Relaxed structures: R-3 ZnTiO3(0001) on P63/mmc BN(0001)

1 cell of ZnTiO3(0001) on 4 of BN(0001), with [2-1-10] along [11-20]; the film is strained by −1.3% and −1.3% in the plane and +1.2% along its normal. The learned potential PET-MAD placed the film on the substrate, for up to three pairs of terminations. DFT then relaxed up to 6 Å on each side of the interface, with the rest of the substrate held and the rest of the film rigid, and the same atoms of each slab alone.

The interface (24 B, 24 N, 24 O, 8 Ti and 8 Zn atoms), relaxed in r2SCAN+rVV10:
88
Lattice="5.0046 0 0 -2.5023 4.3341 0 0 0 50.4" pbc="T T F"
N 1.268 0.723 7.234
N 3.77 0.723 7.234
B 0.017 1.445 7.234
B 2.519 1.445 7.234
N 0.016 2.89 7.234
N 2.519 2.89 7.234
B -1.234 3.612 7.234
B 1.268 3.612 7.234
B 1.242 0.713 10.557
B 3.744 0.713 10.557
N -0.01 1.436 10.557
N 2.493 1.436 10.557
B -0.01 2.88 10.557
B 2.493 2.88 10.557
N -1.261 3.603 10.557
N 1.241 3.603 10.557
N 1.251 0.722 13.926
N 3.753 0.722 13.926
B 0 1.445 13.926
B 2.502 1.445 13.926
N 0 2.889 13.926
N 2.502 2.889 13.926
B -1.251 3.612 13.926
B 1.251 3.612 13.926
B 1.251 0.722 17.162
B 3.753 0.722 17.162
N 0 1.445 17.162
N 2.502 1.445 17.162
B 0 2.889 17.162
B 2.502 2.889 17.162
N -1.251 3.612 17.162
N 1.251 3.612 17.162
N 1.258 0.731 20.471
N 3.76 0.731 20.471
B 0.007 1.454 20.471
B 2.51 1.453 20.468
N 0.007 2.898 20.468
N 2.51 2.898 20.472
B -1.244 3.62 20.471
B 1.258 3.62 20.471
N 0.003 1.466 23.727
N -1.245 3.635 23.727
N 1.257 3.632 23.727
B 1.245 0.739 23.771
B 3.768 0.737 23.771
B 0.005 2.911 23.755
B 2.509 2.924 23.771
N 2.507 1.467 23.877
Zn 2.505 1.466 26.324
O 0.678 1.513 26.74
O -1.546 3.026 26.74
O 0.877 4.195 26.74
Ti 0.003 0.022 27.603
Ti 0.003 2.911 28.052
O -0.701 1.409 28.943
O 1.655 3.053 28.943
O -0.946 4.272 28.943
Zn 2.505 1.466 29.824
Zn 0.002 0.022 30.527
O 3.196 0.093 31.391
O 0.969 1.556 31.388
O 3.35 2.751 31.389
Ti 0.003 2.911 32.224
Ti 2.505 1.467 32.776
O -0.843 1.627 33.612
O 1.537 2.821 33.613
O -0.687 4.286 33.611
Zn 0.002 0.022 34.473
Zn 0.002 2.911 35.191
O 3.471 0.111 36.052
O 0.848 1.307 36.052
O 3.196 2.982 36.054
Ti 2.505 1.467 36.888
Ti 0.002 0.022 37.44
O 1.659 0.182 38.276
O 4.039 1.376 38.277
O 1.815 2.841 38.275
Zn 0.003 2.911 39.146
Zn 2.506 1.465 39.834
O 0.714 1.523 40.722
O -1.551 2.989 40.72
O 0.85 4.215 40.719
Ti 0.003 0.019 41.6
Ti 0.003 2.908 42.08
O -0.662 1.412 42.928
O 1.632 3.081 42.927
O -0.963 4.231 42.929
Zn 2.503 1.464 43.192

The strained slab of R-3 ZnTiO3(0001) alone (24 O, 8 Ti and 8 Zn atoms), relaxed in r2SCAN+rVV10:
40
Lattice="5.0046 0 0 -2.5023 4.3341 0 0 0 30.24" pbc="T T F"
Zn 2.505 1.467 6.755
O 0.669 1.519 7.022
O -1.536 3.031 7.022
O 0.876 4.185 7.022
Ti 0.003 0.023 7.868
Ti 0.003 2.912 8.344
O -0.707 1.407 9.226
O 1.661 3.05 9.226
O -0.945 4.279 9.226
Zn 2.506 1.468 10.124
Zn 0.004 0.023 10.806
O 3.198 0.095 11.678
O 0.971 1.558 11.676
O 3.352 2.753 11.676
Ti 0.005 2.913 12.512
Ti 2.507 1.469 13.064
O -0.841 1.629 13.9
O 1.539 2.823 13.901
O -0.685 4.288 13.899
Zn 0.005 0.024 14.761
Zn 0.004 2.913 15.479
O 3.473 0.113 16.339
O 0.85 1.309 16.34
O 3.198 2.984 16.342
Ti 2.507 1.469 17.176
Ti 0.005 0.024 17.727
O 1.661 0.184 18.564
O 4.041 1.378 18.564
O 1.817 2.843 18.562
Zn 0.005 2.913 19.434
Zn 2.508 1.467 20.121
O 0.716 1.525 21.01
O -1.549 2.99 21.008
O 0.852 4.217 21.007
Ti 0.005 0.021 21.888
Ti 0.005 2.91 22.368
O -0.66 1.413 23.216
O 1.635 3.083 23.215
O -0.96 4.233 23.217
Zn 2.505 1.466 23.48
